Relaxed point defects in Sr2TaMoO6 (I4/m)

Each is one defect in a periodic cell, named by the atoms that it adds and removes. Nearby atoms may have rearranged, and its site needn't be the most stable one. Unless it was free, the lattice is the bulk crystal's, which may come from another functional.

One O vacancy (Mo8O47Sr16Ta8), relaxed in r2SCAN+U:
79
Lattice="0 11.3485 0 11.3485 0 0 -5.6743 -5.6743 -8.1613" pbc="T T T"
Mo -2.839 -2.836 -8.152
Mo 2.836 -2.839 -8.152
Mo -2.836 2.839 -8.152
Mo 2.839 2.836 -8.152
O 4.045 -4.578 -8.08
O -4.579 -4.045 -8.081
O 4.579 4.045 -8.079
O -4.045 4.579 -8.08
Ta 5.674 5.674 -8.144
O 0.001 0.001 -6.178
O 5.675 -0.001 -6.18
O 0.001 5.674 -6.18
O -2.808 -2.796 -6.06
Sr 0.003 -2.82 -6.125
O 2.795 -2.806 -6.06
Sr 5.662 -2.782 -6.109
Sr -2.82 -0.003 -6.125
Sr 2.82 0.003 -6.124
O -2.796 2.806 -6.06
Sr -0.002 2.82 -6.125
O 2.804 2.795 -6.06
Sr 5.688 2.782 -6.108
Sr -2.782 5.687 -6.109
Sr 2.782 5.661 -6.109
Mo 5.674 5.674 -4.273
Ta -2.834 -2.832 -4.081
Ta 2.832 -2.834 -4.081
O 1.18 -1.738 -4.06
O 6.868 -1.732 -4.063
O -1.738 -1.18 -4.062
O 3.938 -1.189 -4.085
Mo 0 0 -4.074
Mo 5.674 0 -4.077
O 1.738 1.18 -4.059
O 7.411 1.189 -4.084
O -1.18 1.738 -4.061
O 4.481 1.731 -4.065
Ta -2.832 2.834 -4.081
Ta 2.834 2.832 -4.081
O 1.189 3.938 -4.083
O 6.878 3.937 -4.12
O -1.731 4.48 -4.065
O 3.937 4.47 -4.122
Mo 0 5.674 -4.077
O 1.732 6.868 -4.064
O 7.411 6.878 -4.12
O -1.189 7.411 -4.085
O 4.47 7.411 -4.121
O 2.82 2.843 -2.094
O 8.506 2.818 -2.094
Sr 5.682 2.872 -2.056
Sr 2.872 5.666 -2.057
Sr 8.477 5.682 -2.057
O 2.844 8.53 -2.094
Sr 5.666 8.477 -2.057
O 8.532 8.506 -2.094
O -0.001 -0.001 -1.952
Sr 2.853 -0.01 -2.041
O 5.673 0 -1.983
Sr 8.496 0.01 -2.041
Sr 0.01 2.853 -2.041
O -0.001 5.675 -1.983
O 5.673 5.674 -1.991
Sr -0.01 8.495 -2.041
Ta 5.674 0 -0.007
O 4.029 1.104 -0.002
O 6.779 1.643 -0.002
O 4.564 4.033 -0.013
O 10.244 4.029 -0.003
O 1.643 4.57 -0.003
O 7.315 4.564 -0.015
Ta 0 5.674 -0.007
Ta 5.674 5.674 -0.027
O 4.033 6.785 -0.013
O 9.705 6.779 -0.001
O 1.104 7.319 -0.003
O 6.785 7.315 -0.015
O 4.57 9.706 -0.001
O 7.319 10.244 -0.004

One interstitial H atom (HMo2O12Sr4Ta2, net moment 1 μB), relaxed in r2SCAN+U with the lattice free:
21
Lattice="-0.003 -5.6957 -0.0869 -5.7256 -0.003 -0.1065 -0.1532 -0.1249 -8.0979" pbc="T T T"
Ta -5.854 -5.774 -8.219
O -4.61 -4.171 -8.185
O -4.238 -1.226 -7.988
O -1.256 -1.64 -7.726
Sr -2.945 -5.75 -6.225
O -0.283 -5.522 -6.16
Sr -5.787 -2.991 -6.168
O -2.857 -3.026 -6.169
O -4.16 -4.534 -4.317
O -4.591 -1.741 -4.337
Ta -3.004 -2.91 -4.174
Mo -0.131 -5.753 -4.099
O -1.851 -1.324 -4.013
O -1.398 -4.063 -3.92
Sr -3.01 -5.564 -2.201
O -3.366 -3.068 -2.234
Sr -0.069 -2.857 -2.051
O -5.618 -0.183 -2.004
H -2.079 -1.808 -1.347
O -1.53 -4.421 -0.324
Mo -2.802 -2.738 -0.171
